Relaxed structures from a DFT study of the reaction Rh(acac)(CO)2* + O* → Rh(CH3C(O)CHC(CH2)O)(CO)2* + OH* on Rh(111) precovered with 7.6 O per nm²

They can include metastable forms and reference structures, such as a clean host or a free molecule. Learned potentials proposed many of the starting structures, and made any amorphous part.

A slab (O12Rh100), relaxed in rev-vdW-DF2 with the first 50 atoms held:
112
Lattice="13.4753 0 0 -6.7377 11.67 0 0 0 25" pbc="T T F"
Rh 0 1.556 6
Rh 2.695 1.556 6
Rh 5.39 1.556 6
Rh 8.085 1.556 6
Rh 10.78 1.556 6
Rh -1.347 3.89 6
Rh 1.348 3.89 6
Rh 4.043 3.89 6
Rh 6.738 3.89 6
Rh 9.433 3.89 6
Rh -2.695 6.224 6
Rh 0 6.224 6
Rh 2.695 6.224 6
Rh 5.39 6.224 6
Rh 8.085 6.224 6
Rh -4.043 8.558 6
Rh -1.347 8.558 6
Rh 1.348 8.558 6
Rh 4.043 8.558 6
Rh 6.738 8.558 6
Rh -5.39 10.892 6
Rh -2.695 10.892 6
Rh 0 10.892 6
Rh 2.695 10.892 6
Rh 5.39 10.892 6
Rh 1.348 0.778 8.2
Rh 4.043 0.778 8.2
Rh 6.738 0.778 8.2
Rh 9.433 0.778 8.2
Rh 12.128 0.778 8.2
Rh 0 3.112 8.2
Rh 2.695 3.112 8.2
Rh 5.39 3.112 8.2
Rh 8.085 3.112 8.2
Rh 10.78 3.112 8.2
Rh -1.347 5.446 8.2
Rh 1.348 5.446 8.2
Rh 4.043 5.446 8.2
Rh 6.738 5.446 8.2
Rh 9.433 5.446 8.2
Rh -2.695 7.78 8.2
Rh 0 7.78 8.2
Rh 2.695 7.78 8.2
Rh 5.39 7.78 8.2
Rh 8.085 7.78 8.2
Rh -4.043 10.114 8.2
Rh -1.347 10.114 8.2
Rh 1.348 10.114 8.2
Rh 4.043 10.114 8.2
Rh 6.738 10.114 8.2
Rh 2.698 4.676 10.327
Rh 8.083 4.66 10.333
Rh 6.739 7.001 10.33
Rh 5.389 9.335 10.34
Rh 2.699 0.014 10.391
Rh 13.469 0 10.354
Rh 1.34 2.329 10.417
Rh 4.056 2.33 10.356
Rh 6.742 2.31 10.389
Rh 9.428 2.323 10.372
Rh 12.128 2.331 10.366
Rh -2.683 4.671 10.371
Rh 0.013 4.662 10.373
Rh 5.381 4.658 10.356
Rh -4.03 7.001 10.357
Rh -1.338 7.015 10.381
Rh 1.339 7.017 10.383
Rh 4.032 7.011 10.369
Rh -5.378 9.343 10.367
Rh -0.011 9.335 10.394
Rh 2.688 9.338 10.367
Rh -2.698 9.352 10.36
Rh -1.338 11.662 10.367
Rh 1.348 11.654 10.401
Rh 4.042 11.664 10.396
Rh 6.723 3.943 12.515
Rh 9.357 3.946 12.506
Rh 5.376 6.222 12.509
Rh 8.036 6.195 12.51
Rh 6.784 8.488 12.499
Rh -5.378 10.854 12.546
Rh 2.687 1.607 12.629
Rh 8.128 1.631 12.649
Rh 10.798 1.633 12.62
Rh -1.35 3.885 12.623
Rh 4.105 3.945 12.59
Rh -2.764 6.191 12.628
Rh 2.746 6.317 12.58
Rh -4.123 8.547 12.576
Rh 1.336 8.539 12.571
Rh 4.114 8.504 12.575
Rh 0.004 1.542 12.668
Rh 5.404 1.607 12.661
Rh 1.396 3.948 12.663
Rh -0.003 6.28 12.67
Rh -1.388 8.519 12.668
Rh 5.469 10.839 12.657
Rh -2.752 10.883 12.664
Rh 0.022 10.917 12.85
Rh 2.777 10.874 12.872
O 3.991 0.798 13.846
O 2.794 3.198 13.847
O 1.448 5.582 13.85
O -2.878 7.773 13.849
O 9.496 0.935 13.911
O 6.763 0.964 13.901
O -1.321 2.374 13.9
O -1.392 5.431 13.858
O 1.372 9.918 13.921
O 4.218 9.934 13.908
O -1.435 10.056 13.885
O -6.577 11.6 13.885
